Relaxed structures: Cmcm ScGe(010) on Fm-3m Cu(111)

6 cells of ScGe(010) on 16 of Cu(111), with [20-1] along [2-1-1]; the film is strained by +0.6% and −2.9% in the plane and +0.4% along its normal. The learned potential PET-MAD placed the film on the substrate, for up to three pairs of terminations. DFT then relaxed up to 6 Å on each side of the interface, with the rest of the substrate held and the rest of the film rigid, and the same atoms of each slab alone.

The interface (96 Cu, 36 Ge and 36 Sc atoms), relaxed in r2SCAN+rVV10:
168
Lattice="-7.5718 4.3716 0 -8.8338 -6.5574 0 0 0 38.4" pbc="T T F"
Cu -11.357 -3.648 6.67
Cu -8.833 -3.648 6.67
Cu -6.309 -3.648 6.67
Cu -15.143 -1.462 6.67
Cu -12.619 -1.462 6.67
Cu -10.095 -1.462 6.67
Cu -7.571 -1.462 6.67
Cu -5.047 -1.462 6.67
Cu -2.523 -1.462 6.67
Cu -11.357 0.724 6.67
Cu -8.833 0.724 6.67
Cu -6.309 0.724 6.67
Cu -3.785 0.724 6.67
Cu -1.261 0.724 6.67
Cu -7.571 2.909 6.67
Cu -5.047 2.909 6.67
Cu -8.834 -5.106 8.698
Cu -12.62 -2.92 8.698
Cu -10.096 -2.92 8.698
Cu -7.572 -2.92 8.698
Cu -5.048 -2.92 8.698
Cu -13.882 -0.734 8.698
Cu -11.358 -0.734 8.698
Cu -8.834 -0.734 8.698
Cu -6.31 -0.734 8.698
Cu -3.786 -0.734 8.698
Cu -1.262 -0.734 8.698
Cu -10.096 1.452 8.698
Cu -7.572 1.452 8.698
Cu -5.048 1.452 8.698
Cu -2.524 1.452 8.698
Cu -6.31 3.638 8.698
Cu -12.615 -4.369 10.73
Cu -10.091 -4.369 10.73
Cu -7.567 -4.369 10.73
Cu -16.401 -2.184 10.73
Cu -13.877 -2.184 10.73
Cu -11.353 -2.184 10.73
Cu -8.829 -2.184 10.73
Cu -6.305 -2.184 10.73
Cu -3.781 -2.184 10.73
Cu -12.615 0.002 10.73
Cu -10.091 0.002 10.73
Cu -7.567 0.002 10.73
Cu -5.043 0.002 10.73
Cu -2.519 0.002 10.73
Cu -8.829 2.188 10.73
Cu -6.305 2.188 10.73
Cu -13.88 -3.632 12.766
Cu -11.343 -3.645 12.784
Cu -8.829 -3.641 12.78
Cu -6.311 -3.645 12.768
Cu -10.088 -1.458 12.801
Cu -2.516 -1.454 12.796
Cu -15.132 -1.445 12.782
Cu -12.599 -1.447 12.776
Cu -7.559 -1.443 12.792
Cu -5.039 -1.445 12.789
Cu -11.345 0.729 12.782
Cu -8.832 0.721 12.776
Cu -6.309 0.724 12.777
Cu -3.763 0.734 12.77
Cu -1.249 0.716 12.786
Cu -7.564 2.92 12.789
Cu -5.038 1.445 14.748
Cu -11.309 -5.103 14.833
Cu -8.85 -5.112 14.822
Cu -15.125 -2.865 14.824
Cu -12.63 -2.903 14.789
Cu -10.07 -2.926 14.834
Cu -7.574 -2.876 14.796
Cu -5.074 -2.928 14.767
Cu -13.834 -0.744 14.826
Cu -3.781 -0.68 14.846
Cu -10.064 1.454 14.815
Cu -7.603 1.454 14.796
Cu -11.342 -0.71 14.87
Cu -8.836 -0.737 14.866
Cu -6.272 -0.703 14.886
Cu -1.25 -0.744 14.879
Cu -7.549 -4.342 16.692
Cu -3.824 -2.199 16.69
Cu -6.286 2.181 16.672
Cu -3.815 2.166 16.72
Cu -11.368 -2.241 16.808
Cu -6.295 -2.192 16.87
Cu -10.098 0.022 16.948
Cu -7.58 0.054 16.873
Cu -10.055 -4.38 16.983
Cu -16.375 -2.194 16.961
Cu -8.841 -2.182 16.985
Cu -12.645 0.005 16.958
Cu -2.527 0.01 16.954
Cu -8.855 2.2 17.012
Cu -13.858 -2.213 17.111
Cu -5.063 0.013 17.174
Sc -7.768 -4.997 19.13
Sc -3.38 -1.696 19.131
Sc -6.894 2.297 19.13
Sc -11.812 -4.618 19.151
Sc -7.344 -1.341 19.179
Sc -11.348 -0.993 19.168
Ge -1.161 -0.072 19.321
Ge -9.571 -3.004 19.424
Ge -9.128 0.683 19.36
Ge -5.565 -3.357 19.453
Ge -13.562 -2.611 19.629
Ge -5.146 0.29 19.672
Ge -9.785 -4.822 21.32
Ge -9.347 -1.16 21.347
Ge -8.922 2.488 21.303
Ge -5.362 -1.551 21.398
Ge -13.344 -0.78 21.389
Ge -4.935 2.122 21.414
Sc -7.599 -3.177 21.833
Sc -11.532 -2.796 21.848
Sc -15.579 -2.424 21.846
Sc -3.129 0.095 21.849
Sc -7.168 0.479 21.849
Sc -11.105 0.844 21.826
Sc -9.773 -4.809 24.126
Sc -5.356 -1.53 24.126
Sc -9.352 -1.166 24.126
Sc -13.348 -0.801 24.126
Sc -4.935 2.113 24.126
Sc -8.931 2.477 24.126
Ge -7.565 -3.168 24.598
Ge -11.561 -2.804 24.598
Ge -15.557 -2.44 24.598
Ge -3.148 0.11 24.598
Ge -7.144 0.475 24.598
Ge -11.14 0.839 24.598
Ge -7.775 -4.991 26.417
Ge -11.771 -4.626 26.417
Ge -3.358 -1.712 26.417
Ge -7.354 -1.348 26.417
Ge -11.351 -0.983 26.417
Ge -6.934 2.295 26.417
Sc -5.567 -3.351 26.889
Sc -9.563 -2.987 26.889
Sc -13.559 -2.623 26.889
Sc -1.15 -0.073 26.889
Sc -5.146 0.292 26.889
Sc -9.142 0.656 26.889
Sc -7.774 -4.994 29.158
Sc -11.77 -4.63 29.158
Sc -3.357 -1.715 29.158
Sc -7.353 -1.351 29.158
Sc -11.349 -0.987 29.158
Sc -6.932 2.292 29.158
Ge -5.567 -3.353 29.637
Ge -9.563 -2.988 29.637
Ge -13.559 -2.624 29.637
Ge -1.15 -0.074 29.637
Ge -5.146 0.29 29.637
Ge -9.142 0.655 29.637
Ge -9.771 -4.811 31.529
Ge -5.354 -1.532 31.529
Ge -9.35 -1.168 31.529
Ge -13.346 -0.804 31.529
Ge -4.933 2.111 31.529
Ge -8.929 2.475 31.529
Sc -7.564 -3.171 31.784
Sc -11.56 -2.806 31.784
Sc -15.556 -2.442 31.784
Sc -3.147 0.108 31.784
Sc -7.143 0.472 31.784
Sc -11.139 0.837 31.784

The strained slab of Cmcm ScGe(010) alone (36 Ge and 36 Sc atoms), relaxed in r2SCAN+rVV10:
72
Lattice="-7.5718 4.3716 0 -8.8338 -6.5574 0 0 0 25.6" pbc="T T F"
Sc -7.763 -4.985 6.514
Sc -11.759 -4.621 6.514
Sc -3.346 -1.707 6.514
Sc -7.342 -1.342 6.514
Sc -11.338 -0.978 6.514
Sc -6.921 2.301 6.514
Ge -13.547 -2.618 6.749
Ge -5.554 -3.345 6.751
Ge -9.551 -2.982 6.753
Ge -1.137 -0.067 6.753
Ge -5.134 0.297 6.758
Ge -9.13 0.662 6.753
Ge -9.761 -4.803 8.665
Ge -5.344 -1.526 8.665
Ge -9.34 -1.161 8.665
Ge -13.336 -0.797 8.665
Ge -4.923 2.119 8.665
Ge -8.919 2.483 8.665
Sc -7.552 -3.164 9.14
Sc -11.549 -2.8 9.14
Sc -15.545 -2.435 9.14
Sc -3.135 0.115 9.14
Sc -7.132 0.479 9.14
Sc -11.128 0.843 9.14
Sc -9.762 -4.806 11.421
Sc -5.345 -1.527 11.421
Sc -9.341 -1.163 11.421
Sc -13.338 -0.798 11.421
Sc -4.924 2.116 11.421
Sc -8.921 2.48 11.421
Ge -7.554 -3.166 11.894
Ge -11.55 -2.801 11.894
Ge -15.546 -2.437 11.894
Ge -3.137 0.113 11.894
Ge -7.133 0.477 11.894
Ge -11.129 0.842 11.894
Ge -7.764 -4.988 13.712
Ge -11.76 -4.624 13.712
Ge -3.347 -1.709 13.712
Ge -7.343 -1.345 13.712
Ge -11.34 -0.981 13.712
Ge -6.923 2.298 13.712
Sc -5.556 -3.349 14.184
Sc -9.552 -2.984 14.184
Sc -13.548 -2.62 14.184
Sc -1.139 -0.07 14.184
Sc -5.135 0.294 14.184
Sc -9.132 0.659 14.184
Sc -7.763 -4.991 16.453
Sc -11.759 -4.627 16.453
Sc -3.346 -1.712 16.453
Sc -7.342 -1.348 16.453
Sc -11.338 -0.984 16.453
Sc -6.921 2.295 16.453
Ge -5.556 -3.35 16.932
Ge -9.552 -2.986 16.932
Ge -13.548 -2.621 16.932
Ge -1.139 -0.071 16.932
Ge -5.135 0.293 16.932
Ge -9.131 0.657 16.932
Ge -9.76 -4.808 18.824
Ge -5.343 -1.53 18.824
Ge -9.339 -1.165 18.824
Ge -13.335 -0.801 18.824
Ge -4.922 2.113 18.824
Ge -8.918 2.478 18.824
Sc -7.553 -3.168 19.079
Sc -11.549 -2.804 19.079
Sc -15.545 -2.439 19.079
Sc -3.136 0.111 19.079
Sc -7.132 0.475 19.079
Sc -11.129 0.839 19.079
